Relaxed structures from a DFT study of MoHCp(CO)3 adsorbed on Mo(110)

They can include metastable forms and reference structures, such as a clean host or a free molecule. Learned potentials proposed many of the starting structures, and made any amorphous part.

A slab (C8H6Mo101O3), relaxed in rev-vdW-DF2 with the first 50 atoms held:
118
Lattice="13.6343 0 0 -4.5448 12.8545 0 0 0 25" pbc="T T F"
Mo 0 0 6
Mo 2.727 0 6
Mo 5.454 0 6
Mo 8.181 0 6
Mo 10.907 0 6
Mo -0.909 2.571 6
Mo 1.818 2.571 6
Mo 4.545 2.571 6
Mo 7.272 2.571 6
Mo 9.998 2.571 6
Mo -1.818 5.142 6
Mo 0.909 5.142 6
Mo 3.636 5.142 6
Mo 6.363 5.142 6
Mo 9.089 5.142 6
Mo -2.727 7.713 6
Mo 0 7.713 6
Mo 2.727 7.713 6
Mo 5.454 7.713 6
Mo 8.181 7.713 6
Mo -3.636 10.284 6
Mo -0.909 10.284 6
Mo 1.818 10.284 6
Mo 4.545 10.284 6
Mo 7.272 10.284 6
Mo 0.909 1.286 8.226
Mo 3.636 1.286 8.226
Mo 6.363 1.286 8.226
Mo 9.089 1.286 8.226
Mo 11.816 1.286 8.226
Mo 0 3.856 8.226
Mo 2.727 3.856 8.226
Mo 5.454 3.856 8.226
Mo 8.181 3.856 8.226
Mo 10.907 3.856 8.226
Mo -0.909 6.427 8.226
Mo 1.818 6.427 8.226
Mo 4.545 6.427 8.226
Mo 7.272 6.427 8.226
Mo 9.999 6.427 8.226
Mo -1.818 8.998 8.226
Mo 0.909 8.998 8.226
Mo 3.636 8.998 8.226
Mo 6.363 8.998 8.226
Mo 9.089 8.998 8.226
Mo -2.727 11.569 8.226
Mo 0 11.569 8.226
Mo 2.727 11.569 8.226
Mo 5.454 11.569 8.226
Mo 8.181 11.569 8.226
Mo 4.522 2.545 10.428
Mo 3.623 5.124 10.439
Mo 6.335 5.112 10.407
Mo 8.199 7.75 10.413
Mo -3.617 10.317 10.425
Mo 1.827 10.274 10.449
Mo 7.291 10.291 10.441
Mo 3.638 12.853 10.444
Mo -0.003 0.011 10.457
Mo 2.726 0.003 10.463
Mo 10.904 0.002 10.466
Mo 1.806 2.571 10.457
Mo 7.268 2.571 10.471
Mo 9.987 2.584 10.464
Mo 12.716 2.578 10.464
Mo 0.907 5.146 10.463
Mo 9.098 5.137 10.476
Mo 11.801 5.149 10.466
Mo -2.728 7.715 10.473
Mo 0.005 7.71 10.453
Mo 2.742 7.695 10.475
Mo 5.459 7.706 10.504
Mo -0.902 10.284 10.453
Mo 4.575 10.27 10.48
Mo 0.91 12.848 10.451
Mo 7.315 6.38 12.52
Mo 6.352 1.228 12.568
Mo 0.895 1.296 12.599
Mo 3.63 1.284 12.579
Mo 9.075 1.294 12.599
Mo 11.813 1.302 12.589
Mo 2.732 3.847 12.584
Mo 5.414 3.845 12.601
Mo -0.009 3.866 12.593
Mo 10.871 3.882 12.613
Mo -0.91 6.432 12.598
Mo 1.841 6.427 12.607
Mo -1.768 9.022 12.569
Mo 0.889 8.996 12.602
Mo 9.11 9.041 12.607
Mo 8.198 11.549 12.575
Mo -2.724 11.579 12.579
Mo -0.011 11.57 12.593
Mo 2.723 11.593 12.585
Mo 5.46 11.598 12.585
Mo 8.185 3.78 12.714
Mo 4.532 6.383 12.74
Mo 10.054 6.455 12.712
Mo 3.548 9.085 12.66
Mo 6.373 9.013 12.809
C 6.232 5.324 14.039
C 7.882 7.789 14.051
O 6.659 4.069 14.345
O 9.21 7.819 14.354
C 5.029 8.885 14.388
H 4.364 6.82 14.556
O 3.922 9.317 14.806
Mo 6.197 7.134 15.029
H 8.428 5.889 16.591
C 7.497 6.413 16.793
H 8.139 8.562 16.846
H 5.987 4.755 16.869
C 6.208 5.817 16.938
C 7.341 7.828 16.924
C 5.262 6.862 17.166
C 5.962 8.102 17.161
H 4.189 6.738 17.289
H 5.513 9.085 17.284

A slab (C8H6Mo101O3), relaxed in rev-vdW-DF2 with the first 50 atoms held:
118
Lattice="13.6343 0 0 -4.5448 12.8545 0 0 0 25" pbc="T T F"
Mo 0 0 6
Mo 2.727 0 6
Mo 5.454 0 6
Mo 8.181 0 6
Mo 10.907 0 6
Mo -0.909 2.571 6
Mo 1.818 2.571 6
Mo 4.545 2.571 6
Mo 7.272 2.571 6
Mo 9.998 2.571 6
Mo -1.818 5.142 6
Mo 0.909 5.142 6
Mo 3.636 5.142 6
Mo 6.363 5.142 6
Mo 9.089 5.142 6
Mo -2.727 7.713 6
Mo 0 7.713 6
Mo 2.727 7.713 6
Mo 5.454 7.713 6
Mo 8.181 7.713 6
Mo -3.636 10.284 6
Mo -0.909 10.284 6
Mo 1.818 10.284 6
Mo 4.545 10.284 6
Mo 7.272 10.284 6
Mo 0.909 1.286 8.226
Mo 3.636 1.286 8.226
Mo 6.363 1.286 8.226
Mo 9.089 1.286 8.226
Mo 11.816 1.286 8.226
Mo 0 3.856 8.226
Mo 2.727 3.856 8.226
Mo 5.454 3.856 8.226
Mo 8.181 3.856 8.226
Mo 10.907 3.856 8.226
Mo -0.909 6.427 8.226
Mo 1.818 6.427 8.226
Mo 4.545 6.427 8.226
Mo 7.272 6.427 8.226
Mo 9.999 6.427 8.226
Mo -1.818 8.998 8.226
Mo 0.909 8.998 8.226
Mo 3.636 8.998 8.226
Mo 6.363 8.998 8.226
Mo 9.089 8.998 8.226
Mo -2.727 11.569 8.226
Mo 0 11.569 8.226
Mo 2.727 11.569 8.226
Mo 5.454 11.569 8.226
Mo 8.181 11.569 8.226
Mo 8.205 0.031 10.427
Mo 4.546 2.573 10.442
Mo 7.273 2.58 10.449
Mo 0.896 5.128 10.445
Mo 11.796 5.111 10.427
Mo -0.018 7.674 10.419
Mo 8.175 7.715 10.446
Mo 1.851 10.317 10.417
Mo 4.554 10.301 10.44
Mo 5.458 0.001 10.47
Mo 10.922 0.003 10.459
Mo 1.824 2.57 10.463
Mo 10.003 2.571 10.461
Mo 12.723 2.558 10.453
Mo 9.081 5.142 10.451
Mo 3.608 5.151 10.475
Mo 6.347 5.152 10.451
Mo -2.727 7.712 10.47
Mo 2.717 7.72 10.52
Mo 5.429 7.735 10.472
Mo -3.622 10.279 10.463
Mo -0.921 10.293 10.473
Mo 7.271 10.281 10.463
Mo -1.806 12.843 10.46
Mo -4.535 12.85 10.462
Mo 0.831 9.059 12.518
Mo 0.928 1.274 12.582
Mo 3.649 1.273 12.599
Mo 9.098 1.29 12.574
Mo 11.834 1.28 12.593
Mo 6.368 1.356 12.568
Mo 2.744 3.829 12.592
Mo 5.453 3.833 12.593
Mo -0.019 3.89 12.595
Mo 8.19 3.853 12.587
Mo 10.912 3.857 12.58
Mo -0.946 6.403 12.601
Mo 7.29 6.438 12.589
Mo 9.933 6.407 12.568
Mo 6.351 9.012 12.587
Mo 9.096 8.997 12.597
Mo -2.692 11.544 12.613
Mo 2.773 11.602 12.6
Mo 5.437 11.565 12.582
Mo 8.186 11.56 12.591
Mo 4.632 6.365 12.684
Mo -1.896 8.98 12.717
Mo 0.005 11.651 12.714
Mo 1.764 6.44 12.798
Mo 3.61 9.029 12.781
H 1.463 4.695 13.76
C 0.239 7.65 14.061
C 1.991 10.088 14.062
C 3.421 7.233 14.313
O -1.101 7.604 14.339
O 1.576 11.364 14.333
O 4.394 6.51 14.765
Mo 1.888 8.322 15.032
H 0.081 9.982 16.81
H -0.245 7.303 16.937
C 0.872 9.246 16.932
C 0.703 7.832 16.994
C 2.27 9.525 17.005
H 2.724 10.512 16.961
C 1.993 7.237 17.114
C 2.962 8.284 17.121
H 2.209 6.172 17.156
H 4.04 8.149 17.167

A slab (C8H6Mo101O3), relaxed in rev-vdW-DF2 with the first 50 atoms held:
118
Lattice="13.6343 0 0 -4.5448 12.8545 0 0 0 25" pbc="T T F"
Mo 0 0 6
Mo 2.727 0 6
Mo 5.454 0 6
Mo 8.181 0 6
Mo 10.907 0 6
Mo -0.909 2.571 6
Mo 1.818 2.571 6
Mo 4.545 2.571 6
Mo 7.272 2.571 6
Mo 9.998 2.571 6
Mo -1.818 5.142 6
Mo 0.909 5.142 6
Mo 3.636 5.142 6
Mo 6.363 5.142 6
Mo 9.089 5.142 6
Mo -2.727 7.713 6
Mo 0 7.713 6
Mo 2.727 7.713 6
Mo 5.454 7.713 6
Mo 8.181 7.713 6
Mo -3.636 10.284 6
Mo -0.909 10.284 6
Mo 1.818 10.284 6
Mo 4.545 10.284 6
Mo 7.272 10.284 6
Mo 0.909 1.286 8.226
Mo 3.636 1.286 8.226
Mo 6.363 1.286 8.226
Mo 9.089 1.286 8.226
Mo 11.816 1.286 8.226
Mo 0 3.856 8.226
Mo 2.727 3.856 8.226
Mo 5.454 3.856 8.226
Mo 8.181 3.856 8.226
Mo 10.907 3.856 8.226
Mo -0.909 6.427 8.226
Mo 1.818 6.427 8.226
Mo 4.545 6.427 8.226
Mo 7.272 6.427 8.226
Mo 9.999 6.427 8.226
Mo -1.818 8.998 8.226
Mo 0.909 8.998 8.226
Mo 3.636 8.998 8.226
Mo 6.363 8.998 8.226
Mo 9.089 8.998 8.226
Mo -2.727 11.569 8.226
Mo 0 11.569 8.226
Mo 2.727 11.569 8.226
Mo 5.454 11.569 8.226
Mo 8.181 11.569 8.226
Mo 5.444 0.01 10.449
Mo 12.707 2.533 10.413
Mo 0.937 5.172 10.407
Mo 3.649 5.16 10.439
Mo 2.75 7.739 10.428
Mo -0.911 10.285 10.444
Mo 6.344 12.821 10.425
Mo 9.07 12.848 10.441
Mo 2.697 0.013 10.48
Mo 8.173 0 10.453
Mo 1.812 2.578 10.503
Mo 4.53 2.589 10.475
Mo 7.266 2.574 10.454
Mo 10 2.569 10.473
Mo 6.364 5.138 10.463
Mo 9.105 5.135 10.466
Mo 11.808 5.146 10.476
Mo -2.715 7.699 10.465
Mo 0.003 7.712 10.471
Mo 5.466 7.713 10.457
Mo 8.19 7.706 10.464
Mo -3.632 10.282 10.466
Mo 1.817 10.291 10.451
Mo 4.546 10.281 10.463
Mo 7.275 10.273 10.457
Mo -0.044 3.903 12.521
Mo 11.796 1.244 12.608
Mo 6.382 1.288 12.602
Mo 9.04 1.262 12.569
Mo 5.431 3.857 12.607
Mo 8.182 3.852 12.598
Mo 1.858 6.439 12.601
Mo 4.539 6.436 12.584
Mo 7.281 6.418 12.593
Mo 10.035 6.402 12.614
Mo -1.804 8.99 12.599
Mo 3.642 8.999 12.579
Mo 6.377 8.988 12.599
Mo 9.093 8.982 12.59
Mo 0.92 9.056 12.568
Mo -2.733 11.54 12.585
Mo 0.004 11.545 12.585
Mo 2.739 11.568 12.593
Mo 5.45 11.559 12.579
Mo 8.163 11.59 12.575
Mo 3.723 1.198 12.66
Mo 10.851 3.829 12.713
Mo 2.741 3.901 12.739
Mo -0.913 6.504 12.714
Mo 0.898 1.272 12.81
C 1.041 4.959 14.039
C -0.61 2.496 14.054
O 0.614 6.214 14.346
C 2.243 1.401 14.388
O 11.695 2.466 14.354
H 2.909 3.464 14.554
O 3.35 0.968 14.807
Mo 1.076 3.15 15.03
H -1.103 4.471 16.604
C -0.191 3.913 16.802
H 12.726 1.787 16.856
C -0.085 2.493 16.931
C 1.119 4.463 16.94
H 1.377 5.517 16.872
C 1.286 2.17 17.16
C 2.029 3.384 17.163
H 1.7 1.172 17.279
H 3.106 3.469 17.282

A slab (C8H6Mo101O3), relaxed in rev-vdW-DF2 with the first 50 atoms held:
118
Lattice="13.6343 0 0 -4.5448 12.8545 0 0 0 25" pbc="T T F"
Mo 0 0 6
Mo 2.727 0 6
Mo 5.454 0 6
Mo 8.181 0 6
Mo 10.907 0 6
Mo -0.909 2.571 6
Mo 1.818 2.571 6
Mo 4.545 2.571 6
Mo 7.272 2.571 6
Mo 9.998 2.571 6
Mo -1.818 5.142 6
Mo 0.909 5.142 6
Mo 3.636 5.142 6
Mo 6.363 5.142 6
Mo 9.089 5.142 6
Mo -2.727 7.713 6
Mo 0 7.713 6
Mo 2.727 7.713 6
Mo 5.454 7.713 6
Mo 8.181 7.713 6
Mo -3.636 10.284 6
Mo -0.909 10.284 6
Mo 1.818 10.284 6
Mo 4.545 10.284 6
Mo 7.272 10.284 6
Mo 0.909 1.286 8.226
Mo 3.636 1.286 8.226
Mo 6.363 1.286 8.226
Mo 9.089 1.286 8.226
Mo 11.816 1.286 8.226
Mo 0 3.856 8.226
Mo 2.727 3.856 8.226
Mo 5.454 3.856 8.226
Mo 8.181 3.856 8.226
Mo 10.907 3.856 8.226
Mo -0.909 6.427 8.226
Mo 1.818 6.427 8.226
Mo 4.545 6.427 8.226
Mo 7.272 6.427 8.226
Mo 9.999 6.427 8.226
Mo -1.818 8.998 8.226
Mo 0.909 8.998 8.226
Mo 3.636 8.998 8.226
Mo 6.363 8.998 8.226
Mo 9.089 8.998 8.226
Mo -2.727 11.569 8.226
Mo 0 11.569 8.226
Mo 2.727 11.569 8.226
Mo 5.454 11.569 8.226
Mo 8.181 11.569 8.226
Mo 5.461 -0.001 10.448
Mo 7.275 2.569 10.448
Mo -1.819 5.147 10.449
Mo 3.604 5.113 10.426
Mo 10.906 7.713 10.444
Mo -0.91 10.288 10.444
Mo 4.557 10.293 10.444
Mo 7.285 10.307 10.426
Mo 0.001 0.005 10.463
Mo 10.909 0.012 10.456
Mo 1.814 2.549 10.451
Mo 4.541 2.568 10.462
Mo 9.994 2.578 10.46
Mo 12.719 2.576 10.464
Mo 0.911 5.123 10.466
Mo 6.36 5.147 10.472
Mo 9.076 5.149 10.461
Mo 0.007 7.71 10.463
Mo 2.747 7.707 10.47
Mo 5.458 7.722 10.459
Mo 8.168 7.714 10.481
Mo -3.631 10.284 10.455
Mo 1.831 10.277 10.468
Mo -1.811 12.85 10.454
Mo 3.638 12.852 10.455
Mo 0.897 1.266 12.576
Mo 3.641 1.254 12.599
Mo 6.375 1.267 12.595
Mo 9.082 1.282 12.594
Mo 11.808 1.289 12.6
Mo 5.5 3.818 12.587
Mo -0.033 3.864 12.569
Mo 8.188 3.869 12.599
Mo 10.892 3.861 12.592
Mo 4.535 6.299 12.599
Mo -0.926 6.439 12.594
Mo 9.983 6.443 12.598
Mo -1.811 8.999 12.598
Mo 9.145 9.027 12.569
Mo 0.834 9.075 12.591
Mo 6.36 9.052 12.62
Mo 2.738 11.548 12.593
Mo -2.718 11.574 12.597
Mo 0.002 11.579 12.603
Mo 5.457 11.561 12.582
Mo 8.175 11.569 12.575
Mo 2.747 3.777 12.667
Mo 1.78 6.453 12.685
Mo 7.313 6.451 12.717
Mo 3.69 9.002 12.732
H 2.169 8.13 13.675
C 5.134 7.822 14.035
C 2.639 5.418 14.342
O 6.484 7.782 14.311
O 2.477 4.21 14.728
Mo 3.444 7.195 15.102
C 4.742 5.789 15.601
H 0.84 8.797 15.735
H 3.165 10.17 15.875
O 5.436 4.963 16.027
C 1.748 8.467 16.238
C 2.978 9.188 16.303
C 1.909 7.236 16.932
H 1.155 6.461 17.044
C 3.912 8.394 17.033
H 4.936 8.667 17.275
C 3.239 7.19 17.43
H 3.666 6.388 18.026
